Relaxed structures: ZnCd4Se5

In ZnCd4Se5, a fraction x of the Se atoms was replaced by S. Every composition used one cell of 10 atoms with 5 of these sites, and the atoms and the lattice relaxed.

ZnCd4Se5 (I-4), relaxed in HSE06 (VASP):
{"group": "I-4", "cell": {"a": 9.569, "c": 6.051}, "sites": [["Cd", "8g", 0.1013, 0.2959, 0.5004], ["Se", "2d", 0, 0.5, 0.75], ["Se", "8g", 0.0935, 0.809, 0.2343], ["Zn", "2a", 0, 0, 0]]}

ZnCd4Se5 (I-4), relaxed in r2SCAN (VASP):
{"group": "I-4", "cell": {"a": 9.542, "c": 6.047}, "sites": [["Cd", "8g", 0.1013, 0.2955, 0.5003], ["Se", "2d", 0, 0.5, 0.75], ["Se", "8g", 0.093, 0.8097, 0.233], ["Zn", "2a", 0, 0, 0]]}

ZnCd4Se4S (I-4), relaxed in PBEsol (VASP):
{"group": "I-4", "cell": {"a": 9.393, "c": 5.955}, "sites": [["Cd", "8g", 0.0979, 0.3008, 0.5099], ["S", "2d", 0, 0.5, 0.75], ["Se", "8g", 0.0933, 0.8072, 0.2336], ["Zn", "2a", 0, 0, 0]]}

ZnCd4Se4S (I-4), relaxed in r2SCAN (VASP):
{"group": "I-4", "cell": {"a": 9.46, "c": 6.0}, "sites": [["Cd", "8g", 0.0981, 0.3005, 0.5097], ["S", "2d", 0, 0.5, 0.75], ["Se", "8g", 0.0931, 0.8076, 0.2331], ["Zn", "2a", 0, 0, 0]]}

ZnCd4Se2S3 (C2), relaxed in PBEsol (VASP):
{"group": "C2", "cell": {"a": 12.998, "b": 5.851, "c": 9.207, "beta": 134.73}, "sites": [["Cd", "4c", 0.0933, 0.4987, 0.3899], ["Cd", "4c", 0.2002, 0.9892, 0.8063], ["S", "2b", 0, 0.7493, 0.5], ["S", "4c", 0.0956, 0.2339, 0.9046], ["Se", "4c", 0.1911, 0.7682, 0.2814], ["Zn", "2a", 0, 0.0209, 0]]}

ZnCd4Se2S3 (C2), relaxed in r2SCAN (VASP):
{"group": "C2", "cell": {"a": 13.092, "b": 5.897, "c": 9.276, "beta": 134.69}, "sites": [["Cd", "4c", 0.0934, 0.4988, 0.3897], ["Cd", "4c", 0.2004, 0.9894, 0.8065], ["S", "2b", 0, 0.7496, 0.5], ["S", "4c", 0.0953, 0.2334, 0.9048], ["Se", "4c", 0.1911, 0.7688, 0.2813], ["Zn", "2a", 0, 0.0195, 0]]}

ZnCd4SeS4 (P1), relaxed in PBEsol (VASP):
10
Lattice="-4.5592 4.5594 2.8902 4.5574 -4.5704 2.9048 4.5766 4.5878 -2.9077" pbc="T T T"
Zn 4.545 4.527 -2.848
S 2.827 5.428 -1.558
Cd 5.503 1.88 -0.008
Cd 1.908 3.703 0.046
S 1.724 -0.872 1.352
S 0.008 4.595 1.437
S 3.745 2.833 1.546
Cd 2.739 0.906 2.837
Cd -0.96 2.733 2.829
Se 0.845 1.733 4.449

ZnCd4SeS4 (P1), relaxed in r2SCAN (VASP):
10
Lattice="-4.5928 4.5927 2.9127 4.5908 -4.6052 2.9292 4.6131 4.6255 -2.9324" pbc="T T T"
Zn 4.584 4.565 -2.875
S 2.854 5.469 -1.575
Cd 5.546 1.897 -0.008
Cd 1.925 3.731 0.044
S 1.733 -0.877 1.361
S 0.01 4.63 1.448
S 3.776 2.858 1.562
Cd 2.757 0.915 2.861
Cd -0.967 2.752 2.851
Se 0.849 1.744 4.487

ZnCd4S5 (I-4), relaxed in PBEsol (VASP):
{"group": "I-4", "cell": {"a": 9.06, "c": 5.741}, "sites": [["Cd", "8g", 0.1016, 0.2954, 0.5002], ["S", "2d", 0, 0.5, 0.75], ["S", "8g", 0.0925, 0.8104, 0.2323], ["Zn", "2a", 0, 0, 0]]}
